Relaxed structures: Ni(111) on Sr2TiO4(001) (K2NiF4 structure)

The metal film is strained to fit the substrate, and the learned potential PET-MAD placed it. DFT then relaxed the substrate's upper half and the film's two nearest planes, with the rest of the film rigid.

The substrate's slab alone (40 O, 20 Sr and 10 Ti atoms), relaxed in r2SCAN+rVV10:
70
Lattice="3.875 7.7499 0 -7.7499 3.875 0 0 0 29.8333" pbc="T T F"
O 0.001 0.003 5.5
O -3.874 3.878 5.5
O 0.001 3.878 5.5
O -3.874 7.753 5.5
O 0.001 7.753 5.5
Sr -1.941 1.934 5.659
Sr -5.816 5.809 5.659
Sr -1.941 5.809 5.659
Sr 1.934 5.809 5.659
Sr -1.941 9.684 5.659
Ti -3.876 3.873 7.447
Ti -0.001 3.873 7.447
Ti -3.876 7.748 7.447
Ti -0.001 7.748 7.447
Ti 3.874 7.748 7.447
O -0.004 1.936 7.457
O -5.814 3.872 7.456
O -1.939 3.872 7.456
O 1.936 3.872 7.456
O -3.879 5.811 7.457
O -0.004 5.811 7.457
O -1.939 7.747 7.456
O 1.936 7.747 7.456
O -3.879 9.686 7.457
O -0.004 9.686 7.457
Sr -1.937 1.938 9.307
Sr -5.812 5.812 9.307
Sr -1.938 5.812 9.307
Sr 1.938 5.813 9.307
Sr -1.937 9.687 9.307
O 0 0 9.466
O -3.875 3.875 9.466
O 0 3.875 9.466
O -3.875 7.75 9.466
O 0 7.75 9.466
O -1.938 1.938 11.768
O -5.812 5.813 11.768
O -1.938 5.813 11.768
O 1.937 5.813 11.768
O -1.938 9.688 11.768
Sr 0 0 11.917
Sr -3.875 3.875 11.917
Sr 0 3.875 11.917
Sr -3.875 7.75 11.917
Sr 0 7.75 11.917
O -3.875 1.938 13.768
Ti -1.937 1.937 13.778
O 0 1.938 13.768
O -5.813 3.876 13.768
O -1.938 3.876 13.768
O 1.937 3.875 13.768
Ti -5.812 5.812 13.778
O -3.875 5.813 13.768
Ti -1.937 5.812 13.778
O 0 5.813 13.768
Ti 1.938 5.812 13.778
O -1.938 7.75 13.768
O 1.937 7.75 13.768
O -3.875 9.688 13.768
Ti -1.937 9.687 13.778
Sr 0 -0.001 15.554
Sr -3.875 3.874 15.554
Sr 0 3.874 15.554
Sr -3.875 7.749 15.554
Sr 0 7.749 15.554
O -1.938 1.939 15.723
O -5.813 5.814 15.723
O -1.938 5.814 15.723
O 1.937 5.814 15.723
O -1.938 9.689 15.723

The strained film alone (60 Ni atoms), relaxed in r2SCAN+rVV10:
60
Lattice="3.875 7.7499 0 -7.7499 3.875 0 0 0 29.8333" pbc="T T F"
Ni 0.08 1.777 17.939
Ni -4.053 2.552 17.939
Ni -1.728 3.327 17.939
Ni -5.861 4.102 17.939
Ni 0.597 4.102 17.939
Ni -3.536 4.877 17.939
Ni -1.211 5.652 17.939
Ni -5.345 6.427 17.939
Ni 1.114 6.427 17.939
Ni -3.02 7.202 17.939
Ni 3.439 7.202 17.939
Ni -0.695 7.977 17.939
Ni -4.828 8.752 17.939
Ni 1.63 8.752 17.939
Ni -2.503 9.527 17.939
Ni -1.291 2.017 19.945
Ni -5.425 2.792 19.945
Ni 1.034 2.792 19.945
Ni -3.1 3.567 19.945
Ni -7.233 4.342 19.945
Ni -0.775 4.342 19.945
Ni -4.908 5.117 19.945
Ni 1.55 5.117 19.945
Ni -2.583 5.892 19.945
Ni -0.258 6.667 19.945
Ni -4.391 7.442 19.945
Ni 2.067 7.442 19.945
Ni -2.066 8.217 19.945
Ni 0.259 8.992 19.945
Ni -3.875 9.767 19.945
Ni -0.853 0.701 21.963
Ni -2.662 2.251 21.963
Ni -0.337 3.026 21.963
Ni -4.47 3.801 21.963
Ni -2.145 4.576 21.963
Ni -6.278 5.351 21.963
Ni 0.18 5.351 21.963
Ni -3.953 6.126 21.963
Ni 2.505 6.126 21.963
Ni -1.628 6.901 21.963
Ni -5.762 7.676 21.963
Ni 0.697 7.676 21.963
Ni -3.437 8.451 21.963
Ni -1.112 9.226 21.963
Ni -2.92 10.776 21.963
Ni 0.094 1.734 23.965
Ni -4.04 2.509 23.965
Ni -1.715 3.284 23.965
Ni -5.848 4.059 23.965
Ni 0.61 4.059 23.965
Ni -3.523 4.834 23.965
Ni -1.198 5.609 23.965
Ni -5.331 6.384 23.965
Ni 1.127 6.384 23.965
Ni -3.006 7.159 23.965
Ni 3.452 7.159 23.965
Ni -0.681 7.934 23.965
Ni -4.814 8.709 23.965
Ni 1.644 8.709 23.965
Ni -2.49 9.484 23.965
